Relaxed point defects in Ca2Zr3O8 (C2/m)

Each is one defect in a periodic cell, named by the atoms that it adds and removes. Nearby atoms may have rearranged, and its site needn't be the most stable one. Unless it was free, the lattice is the bulk crystal's, which may come from another functional.

One interstitial Cu atom (Ca10CuO40Zr15), relaxed in r2SCAN with the lattice free:
66
Lattice="7.6764 3.2306 -5.0531 -9.379 0.044 -5.0075 -24.4934 9.9106 -10.001" pbc="T T T"
Zr -27.172 11.454 -17.581
Zr -21.508 11.622 -17.569
Ca -19.016 9.879 -15.841
O -21.014 11.324 -15.561
Zr -22.484 9.933 -15.024
O -18.267 11.728 -14.579
O -23.927 11.381 -14.516
Ca -14.615 9.873 -14.313
Ca -25.977 9.918 -14.248
O -22.167 9.919 -12.928
O -16.508 9.87 -12.91
O -10.838 6.612 -12.845
O -27.875 9.941 -12.809
Zr -12.17 8.149 -12.535
Zr -23.491 8.186 -12.53
Zr -17.825 8.345 -12.55
O -13.44 6.58 -12.187
O -7.745 6.559 -12.176
O -19.112 9.896 -12.212
O -19.129 6.604 -12.133
O -24.801 9.944 -12.106
O -13.461 9.868 -12.122
Ca -15.354 6.722 -10.774
Ca -21.001 9.897 -10.782
O -5.925 5.18 -10.555
O -5.976 8.026 -10.629
O -11.601 4.733 -10.539
O -17.377 5.212 -10.474
O -17.359 8.058 -10.527
O -11.666 8.449 -10.532
O -23.026 8.484 -10.521
Zr -7.41 6.592 -10.055
Zr -18.821 6.628 -10.008
O -14.614 4.67 -9.689
O -3.164 4.714 -9.564
O -8.906 7.988 -9.564
O -8.853 5.146 -9.539
O -20.301 5.212 -9.5
O -20.286 8.057 -9.513
O -14.607 8.499 -9.52
Ca -5.125 3.296 -9.427
Ca -10.902 6.594 -9.305
O -1.386 3.3 -7.958
O -12.751 3.348 -7.923
O -18.498 6.628 -7.916
O -12.839 6.594 -7.941
O -7.099 6.605 -7.947
O -7.002 3.342 -7.844
Zr -14.131 5.05 -7.575
Zr -8.426 4.898 -7.519
Zr -2.735 5.014 -7.538
O -9.67 3.313 -7.181
O 1.676 3.254 -7.219
O -15.43 6.591 -7.245
O -4.017 3.242 -7.144
Cu -5.839 3.862 -6.443
Ca -11.606 3.342 -5.78
Ca -0.192 3.276 -5.817
O -7.888 1.474 -5.495
O -2.157 1.836 -5.545
Zr -9.355 0.057 -4.999
Zr -3.57 3.209 -4.971
O -5.107 1.836 -4.523
Ca -7.298 3.279 -4.135
Zr -4.714 1.559 -2.5
Zr 0.987 1.714 -2.503

One interstitial H atom (Ca10HO40Zr15), relaxed in r2SCAN with the lattice free:
66
Lattice="7.6076 3.2605 -5.0537 -9.3213 0.0008 -5.0771 -24.2862 9.7832 -10.1628" pbc="T T T"
Zr -26.983 11.32 -17.776
Zr -21.344 11.511 -17.776
Ca -18.846 9.782 -15.992
O -20.841 11.176 -15.773
Zr -22.324 9.775 -15.255
O -23.764 11.205 -14.737
O -18.13 11.619 -14.718
Ca -25.773 9.802 -14.48
Ca -14.492 9.79 -14.476
O -27.647 9.778 -13.071
O -21.97 9.777 -13.149
H -14.304 6.523 -13.035
O -10.762 6.518 -13.03
O -16.34 9.8 -13.045
Zr -23.282 8.063 -12.716
Zr -11.948 8.141 -12.734
Zr -17.617 8.245 -12.705
O -13.506 6.521 -12.469
O -18.944 6.526 -12.305
O -7.695 6.514 -12.261
O -24.616 9.79 -12.297
O -18.934 9.773 -12.35
O -13.328 9.766 -12.284
Ca -20.827 9.787 -10.945
O -11.576 4.729 -10.695
O -17.2 5.099 -10.669
O -5.878 5.103 -10.676
Ca -15.287 6.519 -10.74
O -17.19 7.943 -10.669
O -5.886 7.939 -10.671
O -11.567 8.314 -10.702
O -22.826 8.362 -10.701
Zr -18.685 6.535 -10.225
Zr -7.353 6.515 -10.173
Zr -24.292 9.775 -10.222
O -20.12 5.094 -9.673
O -20.121 7.942 -9.661
O -14.481 4.669 -9.634
O -3.176 4.685 -9.645
O -8.805 5.103 -9.631
O -8.798 7.945 -9.635
O -14.47 8.369 -9.641
Ca -5.158 3.243 -9.415
Ca -10.789 6.522 -9.386
O -12.658 3.26 -8.069
O -18.307 6.492 -8.079
O -7.008 3.255 -7.98
O -1.372 3.295 -8.044
O -12.673 6.515 -7.982
O -6.928 6.523 -8.043
Zr -8.297 4.794 -7.624
Zr -2.634 4.901 -7.648
Zr -13.974 4.975 -7.625
O -9.606 3.265 -7.298
O -15.28 6.524 -7.313
O -4.006 3.269 -7.205
O 1.653 3.258 -7.25
Ca -11.488 3.256 -5.917
Ca -0.21 3.263 -5.821
O -7.858 1.42 -5.616
O -2.204 1.866 -5.606
Zr -3.69 3.265 -5.092
O -5.135 1.837 -4.577
Ca -7.134 3.245 -4.321
Zr -4.653 1.544 -2.559
Zr 1.01 1.714 -2.559

One interstitial Na atom (Ca10NaO40Zr15), relaxed in r2SCAN with the lattice free:
66
Lattice="7.6472 3.2498 -5.0409 -9.3985 0.0026 -5.1061 -24.4813 9.7588 -10.2351" pbc="T T T"
Zr -27.213 11.291 -17.877
Zr -21.521 11.446 -17.869
Ca -19.047 9.757 -16.064
O -21.039 11.173 -15.848
Zr -22.518 9.779 -15.294
O -24.016 11.169 -14.815
O -18.281 11.613 -14.779
Ca -25.99 9.722 -14.564
Ca -14.631 9.756 -14.517
O -27.88 9.757 -13.151
O -22.194 9.783 -13.196
O -16.523 9.745 -13.104
O -10.892 6.497 -12.955
Zr -23.499 8.063 -12.767
Zr -12.21 8.046 -12.695
Zr -17.829 8.21 -12.741
O -13.502 6.491 -12.356
O -19.12 9.764 -12.388
O -19.15 6.486 -12.325
O -7.783 6.507 -12.281
O -24.83 9.773 -12.334
O -13.473 9.765 -12.307
Ca -21 9.71 -10.98
Ca -15.348 6.535 -10.933
O -17.299 4.99 -10.763
O -11.62 4.668 -10.692
O -5.981 5.086 -10.71
O -17.336 7.879 -10.727
O -5.975 7.936 -10.706
O -11.675 8.349 -10.698
O -23.002 8.372 -10.744
Zr -18.787 6.434 -10.215
Zr -7.43 6.525 -10.175
O -14.557 4.628 -9.707
O -20.273 5.05 -9.693
O -8.923 5.107 -9.708
O -20.245 7.878 -9.73
O -8.91 7.933 -9.657
O -14.591 8.349 -9.673
O -3.223 4.688 -9.627
Ca -5.207 3.249 -9.528
Ca -10.913 6.534 -9.445
O -7.171 3.25 -8.133
O -18.465 6.461 -8.117
O -7.118 6.492 -8.079
O -12.755 3.246 -8.047
O -1.424 3.278 -8.036
O -12.804 6.517 -8.022
Zr -8.488 4.804 -7.708
Zr -14.107 4.984 -7.686
Zr -2.808 4.949 -7.593
O 1.637 3.23 -7.307
O -9.772 3.261 -7.339
O -15.411 6.509 -7.338
O -4.066 3.231 -7.159
Na -6.071 3.24 -6.325
Ca -11.63 3.254 -5.887
Ca -0.213 3.25 -5.888
O -7.898 1.51 -5.642
O -2.196 1.814 -5.613
Zr -9.367 0.045 -5.091
Zr -3.546 3.224 -4.983
O -5.162 1.855 -4.601
Ca -7.337 3.255 -4.052
Zr -4.72 1.522 -2.57
Zr 0.897 1.703 -2.574

One interstitial Zn atom (Ca10O40ZnZr15), relaxed in r2SCAN with the lattice free:
66
Lattice="7.6206 3.2397 -5.0467 -9.3563 -0.0028 -5.1013 -24.3934 9.8355 -10.1746" pbc="T T T"
Zr -27.094 11.337 -17.771
Zr -21.46 11.511 -17.796
Ca -18.939 9.834 -16.013
O -20.966 11.248 -15.788
Zr -22.413 9.827 -15.243
Zr -16.722 13.045 -15.186
O -23.869 11.252 -14.716
O -18.195 11.616 -14.691
Ca -25.889 9.815 -14.47
Ca -14.579 9.75 -14.44
O -10.873 6.491 -13.084
O -27.779 9.832 -13.081
O -22.072 9.82 -13.145
O -16.442 9.769 -13.025
Zr -23.381 8.095 -12.69
Zr -17.762 8.261 -12.694
Zr -12.035 8.092 -12.632
O -19.062 6.51 -12.281
O -7.803 6.511 -12.285
O -24.7 9.786 -12.261
O -19.042 9.786 -12.336
O -13.394 9.827 -12.23
O -13.38 6.743 -11.988
Ca -20.91 9.82 -10.936
O -11.667 4.67 -10.731
O -17.306 5.087 -10.694
O -6.035 5.076 -10.717
O -5.998 7.92 -10.682
O -17.303 7.95 -10.671
O -22.894 8.348 -10.701
Ca -15.336 6.583 -10.588
O -11.535 8.453 -10.641
Zr -7.523 6.523 -10.257
Zr -18.783 6.517 -10.186
O -3.05 4.653 -9.758
O -20.196 7.959 -9.66
O -14.536 4.644 -9.636
O -20.223 5.097 -9.613
O -8.909 5.1 -9.619
O -8.878 7.958 -9.62
O -14.532 8.44 -9.581
Ca -5.179 3.195 -9.412
Ca -10.914 6.523 -9.43
Zn -5.33 5.754 -8.204
O -12.737 3.249 -8.073
O -18.383 6.573 -8.09
O -7.072 6.561 -8.06
O -7.114 3.244 -7.989
O -1.435 3.242 -8.026
O -12.742 6.53 -8.002
Zr -14.02 4.988 -7.659
Zr -2.86 4.958 -7.655
Zr -8.419 4.762 -7.603
O -15.342 6.536 -7.353
O -9.689 3.235 -7.267
O 1.62 3.215 -7.281
O -4.039 3.108 -7.149
Ca -11.565 3.233 -5.885
Ca -0.263 3.255 -5.849
O -7.844 1.377 -5.635
O -2.219 1.806 -5.575
Zr -3.7 3.224 -5.084
O -5.172 1.817 -4.558
Ca -7.203 3.226 -4.324
Zr -4.695 1.51 -2.565
Zr 0.981 1.681 -2.525

One interstitial F atom (Ca10FO40Zr15, net moment 1 μB), relaxed in r2SCAN with the lattice free:
66
Lattice="7.6596 3.2691 -5.0402 -9.3595 -0.0317 -5.0465 -24.3712 9.7341 -10.0648" pbc="T T T"
Zr -27.07 11.225 -17.585
Zr -21.36 11.48 -17.611
Ca -18.906 9.729 -15.878
O -20.867 11.206 -15.581
Zr -22.335 9.806 -15.066
O -18.158 11.568 -14.558
O -23.824 11.183 -14.538
Ca -25.835 9.738 -14.344
Ca -14.52 9.654 -14.248
O -10.794 6.545 -13.012
O -22.034 9.748 -12.969
O -16.425 9.731 -12.899
O -27.705 9.763 -12.924
F -14.209 7.677 -12.82
Zr -23.338 7.997 -12.613
Zr -17.72 8.18 -12.571
Zr -12.149 8.041 -12.54
O -7.703 6.495 -12.164
O -19.012 9.736 -12.202
O -19.049 6.479 -12.139
O -24.687 9.721 -12.14
O -13.32 9.92 -12.08
O -13.05 6.197 -11.61
Ca -15.237 6.541 -10.833
Ca -20.889 9.731 -10.781
O -11.516 4.654 -10.586
O -17.238 5.063 -10.581
O -5.889 5.092 -10.581
O -17.226 7.906 -10.566
O -5.925 7.925 -10.592
O -22.905 8.271 -10.569
O -11.564 8.383 -10.572
Zr -7.374 6.491 -10.065
Zr -24.358 9.652 -10.101
Zr -18.695 6.468 -10.027
O -14.529 4.643 -9.552
O -20.119 5.056 -9.568
O -8.834 5.061 -9.558
O -3.137 4.665 -9.537
O -20.125 7.923 -9.523
O -8.823 7.928 -9.544
O -14.45 8.383 -9.544
Ca -5.154 3.265 -9.274
Ca -10.845 6.518 -9.313
O -1.297 3.21 -7.977
O -12.711 3.256 -7.999
O -7.094 6.458 -7.976
O -7.056 3.242 -7.854
O -18.412 6.44 -7.931
O -12.719 6.476 -7.915
Zr -2.477 4.878 -7.62
Zr -8.379 4.789 -7.53
Zr -14.049 4.955 -7.547
O -9.668 3.225 -7.178
O 1.717 3.295 -7.202
O -15.324 6.524 -7.224
O -3.958 3.256 -7.141
Ca -0.137 3.222 -5.765
Ca -11.547 3.262 -5.793
O -7.906 1.373 -5.504
O -2.215 1.859 -5.533
Zr -3.718 3.29 -5.053
O -5.121 1.845 -4.534
Ca -7.157 3.268 -4.275
Zr -4.635 1.556 -2.512
Zr 1.008 1.741 -2.461

One interstitial Fe atom (Ca10FeO40Zr15, net moment 2 μB), relaxed in r2SCAN with the lattice free:
66
Lattice="7.6319 3.2453 -5.0653 -9.3258 0.0381 -5.0255 -24.3469 9.9212 -10.0404" pbc="T T T"
Zr -26.994 11.458 -17.653
Zr -21.384 11.637 -17.627
Ca -18.881 9.895 -15.892
O -20.876 11.32 -15.63
Zr -22.345 9.934 -15.084
O -18.105 11.723 -14.664
O -23.74 11.424 -14.559
Ca -14.527 9.882 -14.366
Ca -25.83 9.96 -14.296
O -16.404 9.844 -12.983
O -22.016 9.932 -12.99
O -10.843 6.55 -12.892
O -27.693 9.942 -12.835
Zr -23.357 8.2 -12.551
Zr -12.046 8.153 -12.592
Zr -17.744 8.358 -12.611
O -19.011 9.898 -12.269
O -19.012 6.594 -12.164
O -7.712 6.574 -12.189
O -13.42 6.725 -12.238
O -13.372 9.903 -12.152
O -24.638 9.986 -12.137
Ca -15.27 6.812 -10.838
Ca -20.864 9.91 -10.821
O -5.936 8.043 -10.666
O -11.588 4.721 -10.608
O -5.903 5.189 -10.578
O -17.269 8.088 -10.583
O -22.881 8.508 -10.565
O -11.588 8.454 -10.581
O -17.249 5.207 -10.537
Zr -1.68 3.328 -10.055
Zr -18.695 6.632 -10.055
Zr -7.362 6.616 -10.096
O -14.601 4.724 -9.637
O -3.193 4.718 -9.585
O -8.781 5.142 -9.56
O -8.868 7.996 -9.597
Ca -5.115 3.267 -9.477
O -20.152 5.214 -9.546
O -20.147 8.066 -9.543
O -14.525 8.534 -9.526
Ca -10.846 6.573 -9.359
O -12.695 3.341 -7.958
O -1.403 3.299 -7.994
O -18.36 6.636 -7.971
O -12.752 6.616 -7.972
O -7.062 6.649 -8.004
O -6.88 3.356 -7.761
Zr -14.024 5.052 -7.618
Zr -8.322 4.904 -7.548
Zr -2.931 5.014 -7.519
O -4.058 3.081 -7.275
O -9.584 3.324 -7.219
O 1.673 3.255 -7.206
O -15.321 6.61 -7.235
Fe -5.564 4.02 -6.396
Ca -11.52 3.346 -5.815
Ca -0.23 3.298 -5.842
O -2.148 1.814 -5.596
O -7.849 1.478 -5.518
Zr -3.645 3.197 -5.044
O -5.115 1.784 -4.474
Ca -7.277 3.245 -4.13
Zr -4.667 1.555 -2.492
Zr 1.025 1.731 -2.508

One interstitial Al atom (AlCa10O40Zr15, net moment 1 μB), relaxed in r2SCAN with the lattice free:
66
Lattice="7.6318 3.3316 -5.0691 -9.3354 -0.0602 -5.1084 -24.2598 9.7071 -10.2243" pbc="T T T"
Zr -25.71 12.928 -20.231
Zr -21.396 11.459 -17.893
Ca -18.789 9.628 -16.049
O -20.791 11.121 -15.917
Zr -22.269 9.756 -15.276
O -17.81 11.482 -14.917
O -23.786 11.145 -14.743
Ca -25.779 9.671 -14.645
Ca -14.452 9.717 -14.549
O -22.002 9.744 -13.198
O -16.318 9.692 -13.119
O -10.711 6.541 -13.048
O -27.605 9.671 -13.026
Zr -23.277 7.956 -12.761
Zr -17.524 8.111 -12.808
Zr -11.935 8.148 -12.756
Zr -17.75 11.186 -12.812
O -13.32 6.736 -12.54
O -18.921 9.527 -12.511
O -18.94 6.4 -12.329
O -13.302 9.85 -12.304
O -7.673 6.479 -12.249
O -24.627 9.696 -12.196
Ca -20.705 9.775 -11.09
Ca -15.07 6.318 -11.043
O -11.564 4.66 -10.779
O -5.782 5.084 -10.805
O -17.092 7.857 -10.777
O -22.645 8.29 -10.763
O -17.202 4.998 -10.733
O -5.864 7.901 -10.651
O -11.512 8.37 -10.709
Zr -7.281 6.387 -10.181
Zr -18.577 6.495 -10.223
O -2.978 4.736 -9.709
O -8.766 4.985 -9.653
O -20.058 5.09 -9.714
O -8.727 7.84 -9.693
O -20.008 7.943 -9.727
O -14.386 8.351 -9.649
O -14.574 4.628 -9.497
Ca -10.778 6.488 -9.453
O -12.688 3.202 -8.139
O -6.979 6.378 -8.088
O -18.264 6.496 -8.138
O -1.565 3.254 -7.958
O -12.661 6.465 -8.002
O -7.05 3.138 -7.762
Al -5.303 2.937 -7.724
Zr -2.786 5.14 -7.679
Zr -8.39 4.772 -7.614
Zr -13.962 4.919 -7.604
O -9.688 3.216 -7.301
O 1.619 3.329 -7.329
O -15.22 6.5 -7.226
O -4.585 4.311 -6.874
Ca -0.292 3.266 -5.87
Ca -11.492 3.288 -5.836
O -2.307 1.83 -5.689
O -7.813 1.362 -5.609
Ca 4.852 3.257 -5.549
Zr -3.733 3.328 -5.139
O -5.192 1.853 -4.566
Ca -7.155 3.267 -4.294
Zr -4.69 1.562 -2.629
Zr 0.836 1.655 -2.475

One interstitial N atom (Ca10NO40Zr15, net moment 1 μB), relaxed in r2SCAN with the lattice free:
66
Lattice="7.6057 3.2892 -5.0359 -9.3339 -0.0068 -5.0865 -24.3058 9.8287 -10.1916" pbc="T T T"
Zr -21.366 11.573 -17.804
Ca -18.867 9.812 -16.012
O -20.885 11.253 -15.797
Zr -22.333 9.829 -15.243
Zr -16.702 13.079 -15.233
O -23.812 11.22 -14.74
O -18.089 11.616 -14.747
Ca -25.79 9.796 -14.525
Ca -14.476 9.814 -14.52
O -22.003 9.822 -13.163
O -10.693 6.615 -13.054
O -27.668 9.816 -13.123
O -16.326 9.757 -13.072
Zr -23.308 8.075 -12.729
Zr -17.634 8.193 -12.734
Zr -12.018 8.183 -12.699
Zr -17.627 11.249 -12.718
O -13.281 6.647 -12.359
O -18.923 9.721 -12.357
O -18.979 6.529 -12.293
O -24.645 9.792 -12.287
O -13.333 9.847 -12.273
O -7.697 6.541 -12.248
Ca -15.16 6.491 -10.965
Ca -20.823 9.842 -10.983
O -11.563 4.688 -10.741
O -17.201 5.085 -10.73
O -5.9 5.106 -10.701
O -17.148 7.931 -10.72
O -5.892 7.947 -10.661
O -22.822 8.401 -10.715
O -11.531 8.422 -10.686
Zr -18.627 6.542 -10.202
Zr -7.361 6.51 -10.178
O -20.088 5.123 -9.685
O -8.84 5.106 -9.651
O -20.086 7.973 -9.692
O -8.796 7.952 -9.652
O -14.429 8.374 -9.652
O -14.5 4.702 -9.587
O -3.168 4.703 -9.609
Ca -5.207 3.247 -9.454
Ca -10.814 6.548 -9.416
O -12.679 3.247 -8.127
O -7.112 3.229 -8.052
O -7.012 6.488 -8.08
O -18.293 6.571 -8.11
O -1.517 3.268 -7.995
O -12.671 6.536 -7.977
Zr -2.629 5.135 -7.65
Zr -8.354 4.783 -7.645
Zr -13.972 4.99 -7.632
O -9.666 3.251 -7.275
O 1.641 3.28 -7.262
O -15.256 6.542 -7.265
N -4.428 2.71 -7.187
O -4.564 4.051 -7.075
Ca -11.517 3.258 -5.863
Ca -0.244 3.253 -5.827
O -7.894 1.412 -5.611
O -2.203 1.839 -5.619
Zr -3.711 3.288 -5.13
O -5.172 1.85 -4.561
Ca -7.115 3.279 -4.346
Zr -4.651 1.541 -2.592
Zr 0.955 1.706 -2.531
